Relaxed structures from a DFT study of SF6 adsorbed on bare monoclinic ZrO2(-111)

They can include metastable forms and reference structures, such as a clean host or a free molecule. Learned potentials proposed many of the starting structures, and made any amorphous part.

A slab (F6O72SZr36), relaxed in r2SCAN+rVV10 with the first 36 atoms held:
115
Lattice="11.9703 0 0 -4.9808 11.1149 0 0 0 30" pbc="T T F"
O 8.003 3.232 5
O 2.352 6.937 5
O -3.298 10.642 5
O 10.682 0.442 5.446
O 5.032 4.147 5.446
O -0.619 7.852 5.446
O 4.436 0.532 5.537
O -1.214 4.237 5.537
O 5.106 7.942 5.537
O 8.232 0.659 5.926
Zr 9.528 2.347 5.899
O 2.582 4.364 5.926
Zr 3.877 6.052 5.899
O -3.069 8.069 5.926
Zr -1.773 9.757 5.899
O 1.8 2.027 6.142
O 8.12 5.732 6.142
O 2.47 9.437 6.142
Zr 3.832 2.599 6.155
Zr -1.819 6.304 6.155
Zr 4.501 10.009 6.155
Zr 6.307 0.128 6.431
Zr 0.589 0.353 6.428
Zr 0.657 3.833 6.431
Zr 6.909 4.058 6.428
Zr 6.976 7.538 6.431
Zr 1.258 7.763 6.428
O 5.876 2.143 6.948
O 0.226 5.848 6.948
O 6.546 9.553 6.948
O -0.562 2.257 7.149
O 5.758 5.962 7.149
O 0.108 9.667 7.149
O 8.593 3.098 7.498
O 2.943 6.803 7.498
O -2.708 10.508 7.498
O 3.776 2.956 8.139
O -1.874 6.664 8.138
O 4.445 10.369 8.137
O 6.693 0.216 8.51
O 1.044 3.921 8.51
O 7.363 7.625 8.511
O 0.24 0.303 8.739
O 6.561 4.008 8.738
O 0.91 7.712 8.738
Zr 5.542 2.068 9.049
Zr -0.109 5.773 9.049
Zr 6.21 9.48 9.052
O 4.25 0.473 9.203
O -1.402 4.179 9.192
O 4.92 7.881 9.201
Zr -0.278 2.292 9.289
Zr 6.043 5.996 9.289
Zr 0.393 9.701 9.289
Zr 8.618 3.611 9.517
Zr 2.967 7.314 9.518
Zr -2.683 11.017 9.519
O 9.742 1.724 9.613
O 4.089 5.426 9.603
O -1.558 9.131 9.606
Zr 8.45 0.125 9.758
Zr 2.799 3.833 9.756
Zr -2.852 7.537 9.758
O 1.779 1.892 10.07
O 8.099 5.599 10.071
O 2.448 9.303 10.07
O 7.298 1.98 10.297
O 1.646 5.684 10.298
O -4 9.388 10.294
O 4.566 2.943 10.671
O -1.088 6.643 10.672
O 5.219 10.342 10.664
O -0.243 2.837 11.302
O 6.064 6.501 11.311
O 0.421 10.216 11.309
O 8.902 3.649 11.658
O 3.253 7.348 11.657
O -2.388 11.052 11.661
O 8.116 0.054 11.863
O 2.467 3.759 11.859
O -3.189 7.467 11.859
Zr 1.435 1.845 12.365
Zr 7.685 2.072 12.375
Zr 7.752 5.551 12.381
Zr 2.034 5.772 12.378
Zr 2.105 9.253 12.379
Zr -3.618 9.481 12.377
O 0.208 0.18 12.563
Zr 4.51 3.3 12.653
O 6.542 3.876 12.671
Zr -1.14 7.01 12.653
O 0.891 7.579 12.656
Zr 5.177 10.714 12.653
O 5.76 1.54 12.889
Zr -1.185 3.556 12.905
O 0.115 5.244 12.91
Zr 5.131 7.262 12.905
O 6.426 8.952 12.867
Zr -0.514 10.963 12.907
O 9.551 1.673 13.27
O 3.903 5.371 13.276
O -1.736 9.068 13.266
O 3.307 1.753 13.364
O -2.341 5.461 13.362
O 3.979 9.156 13.364
O 0.327 2.64 13.804
O 6.659 6.383 13.81
O 1.009 10.075 13.808
F -3.904 10.112 15.154
F 5.957 10.913 15.21
F 6.41 8.866 15.967
S 6.96 10.295 16.29
F 0.521 0.615 16.567
F -4.018 9.691 17.34
F 5.866 10.483 17.393

A slab (F6O72SZr36), relaxed in r2SCAN+rVV10 with the first 36 atoms held:
115
Lattice="11.9703 0 0 -4.9808 11.1149 0 0 0 30" pbc="T T F"
O 8.003 3.232 5
O 2.352 6.937 5
O -3.298 10.642 5
O 10.682 0.442 5.446
O 5.032 4.147 5.446
O -0.619 7.852 5.446
O 4.436 0.532 5.537
O -1.214 4.237 5.537
O 5.106 7.942 5.537
O 8.232 0.659 5.926
Zr 9.528 2.347 5.899
O 2.582 4.364 5.926
Zr 3.877 6.052 5.899
O -3.069 8.069 5.926
Zr -1.773 9.757 5.899
O 1.8 2.027 6.142
O 8.12 5.732 6.142
O 2.47 9.437 6.142
Zr 3.832 2.599 6.155
Zr -1.819 6.304 6.155
Zr 4.501 10.009 6.155
Zr 6.307 0.128 6.431
Zr 0.589 0.353 6.428
Zr 0.657 3.833 6.431
Zr 6.909 4.058 6.428
Zr 6.976 7.538 6.431
Zr 1.258 7.763 6.428
O 5.876 2.143 6.948
O 0.226 5.848 6.948
O 6.546 9.553 6.948
O -0.562 2.257 7.149
O 5.758 5.962 7.149
O 0.108 9.667 7.149
O 8.593 3.098 7.498
O 2.943 6.803 7.498
O -2.708 10.508 7.498
O 3.776 2.958 8.138
O -1.875 6.663 8.137
O 4.445 10.365 8.139
O 6.694 0.216 8.51
O 1.043 3.92 8.511
O 7.363 7.626 8.51
O 0.241 0.303 8.738
O 6.561 4.007 8.738
O 0.91 7.713 8.738
Zr 5.541 2.068 9.049
Zr 6.211 9.478 9.049
Zr -0.11 5.774 9.052
O 4.248 0.474 9.193
O -1.4 4.176 9.202
O 4.92 7.883 9.204
Zr -0.278 2.291 9.289
Zr 6.043 5.996 9.289
Zr 0.391 9.701 9.289
Zr 8.617 3.609 9.518
Zr 2.967 7.312 9.519
Zr -2.683 11.021 9.518
O 9.739 1.721 9.603
O 4.092 5.426 9.606
O -1.559 9.133 9.613
Zr 8.45 0.128 9.757
Zr 2.798 3.832 9.758
Zr -2.851 7.535 9.758
O 1.779 1.894 10.071
O 8.098 5.597 10.07
O 2.449 9.301 10.07
O 7.296 1.978 10.298
O 1.65 5.683 10.294
O -4.003 9.389 10.297
O 4.563 2.938 10.672
O -1.1 6.638 10.664
O 5.235 10.353 10.671
O -0.257 2.793 11.311
O 6.071 6.51 11.31
O 0.425 10.244 11.303
O 8.902 3.642 11.657
O 3.262 7.346 11.661
O -2.399 11.058 11.658
O 8.116 0.053 11.859
O 2.461 3.761 11.859
O -3.185 7.463 11.863
Zr 1.432 1.845 12.381
Zr 7.684 2.066 12.378
Zr 7.754 5.547 12.379
Zr 2.032 5.775 12.377
Zr 2.104 9.254 12.365
Zr -3.616 9.481 12.375
O 0.878 7.588 12.567
O 0.222 0.17 12.673
Zr 4.51 3.304 12.653
O 6.541 3.873 12.657
Zr -1.144 7.008 12.653
Zr 5.179 10.709 12.653
O 5.765 1.538 12.909
Zr -1.189 3.556 12.905
O 0.105 5.245 12.863
Zr 5.136 7.257 12.907
O 6.429 8.948 12.888
Zr -0.516 10.965 12.905
O 9.553 1.665 13.276
O 3.914 5.362 13.267
O -1.75 9.082 13.27
O 3.309 1.755 13.363
O -2.342 5.45 13.364
O 3.976 9.162 13.364
O 0.339 2.678 13.81
O 6.659 6.369 13.808
O 0.997 10.05 13.805
F 1.731 6.381 15.158
F -0.373 7.194 15.208
F 0.066 5.142 15.96
S 0.622 6.567 16.29
F 1.179 7.998 16.574
F 1.606 5.954 17.341
F -0.475 6.757 17.389
